Relaxed structures: amorphous Al55La31Si14 oxide

A learned potential made each cell by melting and quenching, and set its density. DFT then relaxed only the atoms.

A cell of the glass (Al18La10O50Si4), relaxed in r2SCAN:
82
Lattice="10.3932 0 0 0 10.3932 0 0 0 10.3932" pbc="T T T"
O 8.4 5.852 0.128
Al 1.728 0.689 0.196
O 1.2 6.628 0.228
O 4.843 2.339 0.493
La 8.565 10.143 0.479
La 2.516 4.218 0.767
O 2.05 9.452 0.96
Al 6.501 2.187 1.165
O 10.269 3.96 1.181
Al 1.063 7.909 1.386
O 1.741 1.837 1.543
Al 8.552 6.609 1.694
O 4.71 8.354 1.659
O 9.697 7.993 1.769
O 6.846 0.603 1.881
O 9.839 0.326 2.289
O 6.798 3.418 2.308
Al 3.207 9.053 2.344
O 4.607 5.539 2.369
Si 10.343 4.355 2.708
O 7.13 6.928 2.682
Al 5.369 7.077 2.731
Al 0.591 1.526 2.825
O 1.453 4.932 2.892
O 1.966 7.894 2.915
O 9.204 5.518 3.006
Al 5.644 4.329 3.154
O 3.755 10.255 3.479
O 10.161 2.972 3.561
O 4.285 3.342 3.762
La 6.189 0.319 4.014
La 10.002 9.121 4.053
O 4.556 7.549 4.222
O 1.153 0.675 4.284
Al 8 6.059 4.316
O 6.438 5.196 4.532
La 2.822 5.739 4.524
Al 2.749 0.323 4.828
O 8.359 7.676 4.94
O 8.329 0.224 5.008
O 6.136 2.336 5.346
Si 4.579 2.802 5.263
La 8.893 2.493 5.6
O 8.86 5.087 5.629
O 3.527 1.629 5.682
O 0.776 7.19 5.682
Al 4.385 8.341 5.767
O 1.319 4.565 5.913
O 2.794 9.235 5.874
O 5.741 9.359 5.991
O 4.228 4.075 6.213
Al 0.011 5.671 6.303
Al 1.42 8.467 6.703
O 4.028 6.944 6.807
La 7.819 8.882 6.832
La 6.323 4.968 6.907
O 0.135 9.617 6.92
O 0.059 2.104 7.265
La 2.308 3.184 7.515
O 7.743 3.285 7.666
O 7.177 6.816 7.917
Al 10.106 0.556 8.001
O 8.274 0.534 8.112
O 10.249 5.69 8.066
O 1.927 7.613 8.192
O 5.371 1.903 8.345
Si 3.441 6.804 8.354
Al 7.122 1.867 8.492
O 3.297 5.264 8.763
Al 0.451 6.987 9.086
O 9.445 8.084 9.134
O 4.345 7.645 9.347
O 2.971 1.186 9.397
Al 7.964 7.134 9.427
O 1.341 3.483 9.479
La 9.486 3.807 9.488
Si 4.573 1.3 9.643
O 0.223 0.525 9.677
O 5.247 10.273 9.947
O 7.627 2.117 10.174
O 7.019 8.256 10.383
Al 5.302 8.617 10.384

A cell of the glass (Al17La9O49Si5), relaxed in r2SCAN:
80
Lattice="10.3013 0 0 0 10.3013 0 0 0 10.3013" pbc="T T T"
O 8.542 6.94 0.062
O 3.095 1.961 0.631
O 10.014 4.381 0.566
O 8.003 1.81 0.799
O 4.55 4.33 0.848
Al 8.442 5.316 0.768
Si 3.196 7.227 0.789
O 4.852 7.303 0.754
Al 7.33 0.184 1.121
Al 9.306 8.125 1.129
O 2.85 8.771 1.123
Al 9.715 2.517 1.176
O 5.757 0.406 1.921
O 0.868 1.622 1.937
O 2.828 6.213 2.042
O 8.356 9.358 2.03
Si 2.41 2.085 2.099
O 0.226 7.472 2.183
Al 3.825 4.762 2.342
O 8.395 5.766 2.459
O 9.188 3.194 2.711
O 2.499 3.617 2.657
La 1.214 9.547 2.731
O 3.186 0.992 3.023
La 0.481 5.246 2.987
Al 4.95 0.939 3.432
La 4.904 7.773 3.421
O 4.859 5.229 3.656
Al 7.921 5.961 4.12
O 2.64 8.233 4.101
O 5.352 2.426 4.239
Al 8.648 2.968 4.343
O 6.912 7.33 4.394
La 8.008 9.534 4.507
O 5.39 9.884 4.462
O 10.269 10.162 4.509
Al 5.654 4.072 4.725
O 7.438 4.335 4.652
O 9.517 6.287 4.914
O 10.262 3.436 4.97
O 7.978 1.557 5.115
Si 2.643 8.021 5.69
O 1.542 6.87 6.065
O 4.173 7.659 6.064
Si 0.915 3.008 6.182
Si 10.203 6.96 6.231
Al 0.412 10.147 6.197
O 1.353 1.436 6.271
O 2.155 4.04 6.276
O 9.731 8.514 6.343
O 5.198 4.173 6.433
O 2.091 9.388 6.423
La 6.154 1.455 6.666
O 6.96 9.48 6.662
O 3.844 1.873 6.935
Al 5.441 8.574 6.934
Al 3.669 3.581 6.995
Al 2.944 0.439 7.308
O 0.075 3.283 7.573
O 9.838 6.316 7.659
O 4.51 9.86 7.692
O 9.918 0.308 7.824
O 6.141 7.434 8.074
Al 9.462 1.991 8.284
O 7.787 2.304 8.291
La 8.273 8.497 8.457
O 3.421 4.033 8.706
O 2.262 0.25 8.921
La 1.059 5.112 8.901
La 5.346 5.769 9.264
Al 0.615 0.201 9.419
O 5.439 2.165 9.533
O 2.693 6.623 9.684
O 10.263 1.813 9.852
Al 7.081 2.693 9.853
O 6.88 9.794 9.885
Al 4.06 3.08 10.058
La 4.493 10.075 10.126
O 7.227 4.43 10.157
O 10.136 9.209 10.264

A cell of the glass (Al16La10O47Si4), relaxed in r2SCAN:
77
Lattice="10.2202 0 0 0 10.2202 0 0 0 10.2202" pbc="T T T"
La 7.207 6.644 0.047
O 3.853 0.062 0.064
Al 0.451 8.48 0.128
O 8.482 4.523 0.217
O 0.948 4.324 0.411
O 3.18 7.733 0.431
La 2.109 2.017 0.653
La 7.13 2.56 0.695
O 5.76 8.439 0.734
Al 9.141 0.147 0.835
O 5.622 4.787 0.824
Si 4.214 8.905 0.898
O 0.648 9.969 1.135
O 0.56 7.258 1.353
La 2.37 5.78 1.673
O 7.863 0.512 1.933
O 8.047 7.3 2.024
O 3.975 9.085 2.494
O 3.505 4.005 2.637
Al 5.217 4.496 2.554
Al 9.619 7.07 2.659
O 2.019 1.537 2.787
O 6.268 3.146 2.941
La 6.584 8.991 3.059
O 0.038 5.557 3.305
O 5.447 5.981 3.426
La 1.828 9.61 3.423
O 10.067 8.218 3.918
O 5.845 0.592 4.207
Al 6.66 2.125 4.303
La 2.671 2.634 4.616
O 2.238 6.201 4.572
O 8.369 2.325 4.724
Si 0.752 5.53 4.749
Al 6.245 6.219 4.929
O 7.535 7.348 4.909
O 3.332 0.295 5.177
O 0.815 3.98 5.23
O 0.796 0.764 5.264
Al 9.304 0.993 5.431
Al 9.037 8.184 5.358
O 8.312 9.81 5.37
Al 4.954 0.617 5.849
O 6.701 4.766 5.767
O 5.689 2.33 5.856
O 10.029 6.196 5.935
Al 3.271 5.986 6.003
O 4.869 6.906 6.016
O 3.839 4.358 6.083
La 8.821 4.015 6.312
O 5.767 9.386 6.515
Al 5.426 3.884 6.647
O 9.835 8.455 6.956
O 9.1 1.518 7.155
Si 5.327 7.997 7.208
La 2.1 9.993 7.193
O 2.175 6.521 7.269
O 4.108 0.981 7.509
Al 0.441 7.017 7.586
La 7.796 9.761 7.923
O 6.617 7.548 8.06
O 3.997 8.22 8.077
O 5.799 4.195 8.306
O 9.968 3.675 8.388
Al 10.017 1.951 8.564
O 1.37 1.288 8.686
O 9.795 6.131 8.884
Al 2.916 7.106 8.934
O 1.349 8.096 8.897
Al 4.726 1.122 9.127
O 6.459 1.002 9.228
O 3.367 5.482 9.514
Al 4.654 4.325 9.602
Si 9.904 4.695 9.679
O 8.979 8.957 9.935
O 4.24 2.642 9.951
O 9.205 1.597 10.056

A cell of the glass (Al18La10O50Si4), relaxed in r2SCAN:
82
Lattice="10.3932 0 0 0 10.3932 0 0 0 10.3932" pbc="T T T"
Al 5.447 4.441 0.072
Al 9.088 9.769 0.137
Al 4.526 9.853 0.059
O 7.158 4.561 0.233
Si 1.081 3.851 0.384
O 9.936 0.978 0.557
O 9.881 3.766 0.551
O 4.604 8.215 0.653
La 8.941 5.883 0.821
La 2.897 6.669 0.989
O 7.55 10.045 1.033
O 5.144 0.339 1.486
O 4.631 4.65 1.622
O 0.63 6.761 1.741
La 3.589 2.281 1.801
O 10.145 9.371 1.816
O 1.695 4.068 1.914
Si 0.172 0.557 1.981
Si 6.661 0.607 1.996
O 7.056 2.154 1.959
O 1.766 0.692 2.267
La 6.152 8.107 2.558
O 8.39 7.411 2.664
Al 10.176 7.889 2.779
O 2.607 8.441 3.013
O 9.819 1.281 3.241
Si 4.982 4.921 3.216
O 4.304 6.443 3.295
O 6.677 0.052 3.531
Al 0.909 4.485 3.532
O 9.565 4.825 3.497
O 6.566 5.019 3.517
Al 2.622 10.121 3.547
O 4.015 0.749 3.861
La 8.115 3.058 3.857
O 4.146 3.753 3.935
Al 2.849 7.1 4.158
O 1.954 5.628 4.351
O 10.344 7.874 4.514
O 1.087 3.002 4.57
Al 5.526 0.738 4.764
Al 0.383 1.401 4.763
O 6.263 7.741 4.795
O 1.544 0.11 4.864
La 8.324 6.555 4.992
O 6.282 2.263 5.256
O 3.272 8.036 5.569
Al 4.977 8.252 5.908
O 9.63 1.022 6.036
La 2.945 3.792 6.033
O 5.438 9.969 6.071
O 8.137 4.199 6.226
La 0.915 8.891 6.387
Al 6.547 3.394 6.614
O 5.312 4.6 6.83
O 0.696 4.644 7.038
O 8.869 8.031 6.972
O 3.041 5.74 7.405
O 5.436 7.51 7.439
Al 9.439 4.293 7.483
Al 9.85 1.153 7.77
La 7.023 9.432 7.752
O 3.5 2.026 7.898
Al 4.728 5.935 7.851
O 1.059 0.524 8.027
O 6.562 2.34 8.008
Al 1.492 5.72 8.17
O 9.496 2.764 8.281
O 0.84 7.349 8.26
Al 9.476 7.293 8.437
O 9.055 5.616 8.597
Al 5.041 1.795 8.721
O 8.764 0.192 8.844
Al 2.28 1.3 9.007
O 5.522 0.112 9.148
O 4.665 5.671 9.565
O 1.51 5.168 9.879
O 8.915 8.108 9.893
O 3.04 0.237 10.138
La 8.025 2.45 10.075
O 1.861 2.579 10.191
O 5.03 2.745 10.211

A cell of the glass (Al17La9O49Si5), relaxed in r2SCAN:
80
Lattice="10.3013 0 0 0 10.3013 0 0 0 10.3013" pbc="T T T"
O 1.465 7.381 0.21
O 9.215 3.321 0.633
La 9.492 7.752 0.708
Si 8.478 4.778 0.816
O 3.722 8.951 1.039
Al 4.515 0.188 1.105
O 3.622 4.926 1.098
O 1.091 9.89 1.138
La 1.452 3.933 1.348
O 6.921 4.756 1.287
La 5.205 7.048 1.49
O 6.201 10.197 1.515
Al 2.089 8.406 1.6
O 9.499 5.582 1.847
O 4.077 1.562 2.105
O 8.729 9.463 2.064
La 5.487 3.534 2.767
O 0.684 7.972 2.843
Al 7.162 9.448 2.812
O 3.221 7.422 2.9
O 6.678 7.77 3.068
O 1.527 2.238 3.253
O 1.887 5.038 3.368
Al 3.075 1.332 3.516
La 0.137 10.181 3.459
O 2.653 9.932 3.748
O 4.551 5.442 3.833
Si 3.051 6.055 3.808
O 7.187 4.36 4.199
O 7.477 0.118 4.298
La 0.018 6.32 4.409
O 3.933 2.31 4.673
Al 3.182 8.521 4.698
O 9.968 3.78 4.773
Al 1.139 2.843 4.951
O 2.482 6.855 5.146
La 6.418 6.452 5.209
O 4.893 8.332 5.214
Al 8.338 3.672 5.304
O 0.943 1.242 5.628
O 8.573 7.337 5.563
Si 7.227 0.57 5.832
O 7.618 2.171 5.977
O 0.398 8.967 5.98
O 2.142 3.715 6.194
Al 3.798 2.861 6.339
O 5.728 0.506 6.428
O 2.972 9.35 6.39
Al 4.73 9.395 6.624
Al 9.153 8.563 6.705
Al 1.465 10.281 6.706
O 5.26 3.71 6.791
O 8.03 4.52 6.867
O 8.103 9.973 6.893
O 0.184 5.713 7.173
Al 6.822 3.26 7.361
O 3.314 1.665 7.579
Al 1.175 4.292 7.628
O 7 6.651 7.679
Al 8.755 5.975 7.903
O 5.31 8.633 8.079
La 1.637 7.456 8.199
O 9.419 7.757 8.273
O 0.131 3.161 8.375
O 1.309 9.899 8.429
O 7.468 2.408 8.756
O 2.324 5.075 8.757
Si 6.025 7.332 8.751
Si 3.593 1.872 9.168
Al 9.173 2.516 9.327
O 4.874 6.311 9.314
La 7.064 0.081 9.412
O 4.357 3.261 9.423
Al 3.851 4.89 9.63
O 4.666 0.741 9.72
O 9.48 0.826 9.747
O 8.674 5.553 9.671
Al 0.933 0.461 9.911
O 2.176 1.794 10.037
O 6.82 7.958 10.038

A cell of the glass (Al18La10O50Si4), relaxed in r2SCAN:
82
Lattice="10.3932 0 0 0 10.3932 0 0 0 10.3932" pbc="T T T"
O 9.632 0.246 0.409
O 1.324 5.351 0.64
Si 5.598 10.03 0.564
Si 10.354 4.48 0.746
O 9.014 7.587 0.789
O 4.125 3.735 0.895
O 0.212 2.91 0.983
Al 8.728 9.269 1.149
O 7.762 2.449 1.225
O 7.063 9.744 1.232
Al 9.356 1.752 1.371
O 6.313 5.52 1.517
La 2.716 1.802 1.582
O 9.432 5.25 1.829
O 4.549 10.382 1.765
Al 4.655 5.125 1.9
O 3.49 6.424 2.092
Al 1.922 5.654 2.324
Al 9.671 7.1 2.431
O 9.592 9.126 2.733
O 1.667 10.22 2.716
O 2.051 3.988 2.941
O 9.842 1.303 3.015
O 0.923 6.897 3.046
La 7.617 4.543 3.25
La 3.396 8.528 3.36
Si 0.197 10.259 3.379
O 3.792 1.892 3.633
O 4.629 4.567 3.671
O 8.477 6.976 3.725
La 5.879 0.817 3.879
Al 3.269 3.473 4.109
O 5.806 8.757 4.061
O 6.907 2.741 4.372
Al 7.05 7.653 4.564
O 9.531 4.434 4.734
O 6.484 6.031 4.949
O 0.304 10.322 5.003
Al 4.821 5.652 5.092
O 3.508 6.776 5.057
La 0.151 2.54 5.254
O 2.411 3.515 5.629
O 2.871 9.23 5.671
La 9.674 6.324 5.908
O 7.883 8.112 6.066
O 5.577 1.094 6.21
O 8.721 1.766 6.426
Al 1.263 9.856 6.442
O 4.679 4.68 6.535
Al 2.653 7.495 6.451
La 6.687 3.19 6.593
O 0.947 8.095 6.757
Al 2.995 4.444 6.987
O 2.249 0.89 7.113
O 2.02 5.871 7.223
O 8.435 4.641 7.391
La 4.354 10.285 7.51
Si 7.748 8.244 7.681
Al 8.778 0.7 7.783
O 0.534 3.073 7.773
O 3.648 7.973 7.845
O 10.384 10.392 7.996
O 7.635 9.802 8.081
Al 1.908 2.15 8.3
Al 9.359 3.52 8.34
O 6.437 7.446 8.26
O 8.976 7.368 8.292
O 3.233 3.401 8.478
O 8.378 2.085 8.94
Al 4.808 7.451 8.99
La 0.851 7.009 9.117
O 6.164 3.609 9.296
Al 4.486 4.121 9.608
O 4.674 5.852 9.584
O 9.578 4.65 9.714
Al 0.637 10.331 9.662
O 1.821 1.244 9.791
La 7.442 5.898 9.92
O 5.74 0.955 9.97
O 1.347 8.834 10.044
O 5.014 8.835 10.043
Al 6.957 2.233 10.064
